Relaxed structures: Cmcm CaAg(001) on Fm-3m CaF2(111)

3 cells of CaAg(001) on 5 of CaF2(111), with [100] along [10-1]; the film is strained by −1.8% and −3.6% in the plane and +2.6% along its normal. The learned potential PET-MAD placed the film on the substrate, for up to three pairs of terminations. DFT then relaxed up to 6 Å on each side of the interface, with the rest of the substrate held and the rest of the film rigid, and the same atoms of each slab alone.

The interface (15 Ag, 45 Ca and 60 F atoms), relaxed in r2SCAN+rVV10:
120
Lattice="3.8374 0 0 -1.9187 16.6163 0 0 0 43.2" pbc="T T F"
F 0.004 0.002 6.977
F 1.923 3.325 6.977
F 0.004 6.649 6.977
F 1.923 9.972 6.977
F 0.004 13.295 6.977
Ca 1.921 1.106 7.786
Ca 0.002 4.429 7.786
Ca 1.921 7.752 7.786
Ca 0.002 11.076 7.786
Ca 1.921 14.399 7.786
F 0.004 2.216 8.576
F 1.923 5.539 8.576
F 0.004 8.862 8.576
F 1.923 12.185 8.576
F 0.004 15.509 8.576
F 1.919 1.107 10.118
F 0 4.431 10.118
F 1.919 7.754 10.118
F 0 11.077 10.118
F 1.919 14.4 10.118
Ca -0.004 2.215 10.902
Ca 1.915 5.538 10.902
Ca -0.004 8.861 10.902
Ca 1.915 12.185 10.902
Ca -0.004 15.508 10.902
F 1.919 3.322 11.691
F 0 6.645 11.691
F 1.919 9.968 11.691
F 0 13.291 11.691
F -1.919 16.615 11.691
F 0 2.216 13.262
F 1.919 5.539 13.262
F 0 8.862 13.262
F 1.919 12.185 13.262
F 0 15.508 13.262
Ca 0 0 14.045
Ca 1.919 3.323 14.045
Ca 0 6.646 14.045
Ca 1.919 9.97 14.045
Ca 0 13.293 14.045
F 1.919 1.108 14.829
F 0 4.431 14.829
F 1.919 7.754 14.829
F 0 11.078 14.829
F 1.919 14.401 14.829
F 0 0 16.395
F 1.919 3.323 16.395
F 0 6.646 16.395
F 1.919 9.97 16.395
F 0 13.293 16.395
Ca 1.919 1.108 17.179
Ca 0 4.431 17.179
Ca 1.919 7.754 17.179
Ca 0 11.078 17.179
Ca 1.919 14.401 17.179
F 0 2.216 17.962
F 1.919 5.539 17.962
F 0 8.862 17.962
F 1.919 12.185 17.962
F 0 15.508 17.962
F 1.921 1.105 19.525
F -0.021 4.435 19.521
F -0.007 11.042 19.516
F 1.934 14.402 19.502
F 1.893 7.72 19.559
Ca -0.009 2.191 20.282
Ca 1.884 5.527 20.345
Ca -0.028 8.832 20.333
Ca 1.928 12.185 20.27
Ca 0.019 15.497 20.319
F 0.022 13.284 21.02
F 1.896 3.359 21.081
F 1.884 9.961 21.083
F -1.892 16.566 21.104
F -0.048 6.551 21.203
F -0.038 2.161 22.523
F -0.083 8.75 22.64
F 1.965 12.289 22.557
F 0.061 15.426 22.676
F 1.824 5.503 22.929
Ca 1.829 3.196 23.38
Ca 1.912 10.05 23.383
Ca 0.083 13.249 23.368
Ca -1.892 16.584 23.506
Ca -0.116 6.699 23.634
F 0 11.068 23.864
F 1.938 1.082 24.067
F 1.748 7.975 24.422
F 2.074 14.311 24.403
F -0.123 3.65 24.607
Ca 3.316 2.981 26.736
Ca 1.373 8.369 26.706
Ag 0.821 11.533 26.727
Ca -1.285 14.06 26.652
Ag 1.313 0.464 26.843
Ag -0.598 6.042 26.865
Ag 1.259 2.224 29.083
Ag -0.657 7.769 29.118
Ca -0.941 10.897 29.068
Ag 0.914 13.299 29.056
Ca 1.222 16.427 29.132
Ca 1.244 5.337 29.158
Ag 1.156 0.562 31.491
Ca 3.076 2.985 31.491
Ag 3.074 6.101 31.491
Ca 1.158 8.524 31.491
Ag 1.156 11.64 31.491
Ca -0.761 14.063 31.491
Ag 1.158 2.254 33.861
Ca 1.158 5.357 33.858
Ag -0.761 7.793 33.861
Ca -0.761 10.896 33.858
Ag 1.158 13.332 33.861
Ca 1.158 16.435 33.858
Ag 1.155 0.489 36.145
Ag 3.074 6.028 36.145
Ag 1.155 11.566 36.145
Ca 3.075 2.929 36.195
Ca 1.156 8.467 36.195
Ca -0.763 14.006 36.195

The strained slab of Cmcm CaAg(001) alone (15 Ag and 15 Ca atoms), relaxed in r2SCAN+rVV10:
30
Lattice="3.8374 0 0 -1.9187 16.6163 0 0 0 23.04" pbc="T T F"
Ca 2.913 2.689 6.793
Ca 1 8.228 6.792
Ca -0.925 13.767 6.792
Ag 0.998 0.261 6.864
Ag 2.922 5.8 6.864
Ag 0.996 11.338 6.864
Ag 0.996 2.007 9.133
Ag 2.918 7.546 9.134
Ag 0.995 13.084 9.133
Ca 1.001 5.123 9.154
Ca -0.921 10.662 9.154
Ca 0.998 16.201 9.154
Ag 0.997 0.334 11.525
Ca 2.918 2.757 11.525
Ag 2.916 5.873 11.525
Ca 0.999 8.296 11.525
Ag 0.997 11.412 11.525
Ca -0.92 13.834 11.525
Ag 1 2.026 13.894
Ca 0.999 5.129 13.892
Ag 2.918 7.565 13.894
Ca -0.919 10.668 13.892
Ag 1 13.104 13.894
Ca 0.999 16.207 13.892
Ag 0.997 0.261 16.179
Ca 2.916 2.7 16.229
Ag 2.916 5.799 16.179
Ca 0.997 8.239 16.229
Ag 0.997 11.338 16.179
Ca -0.921 13.778 16.229
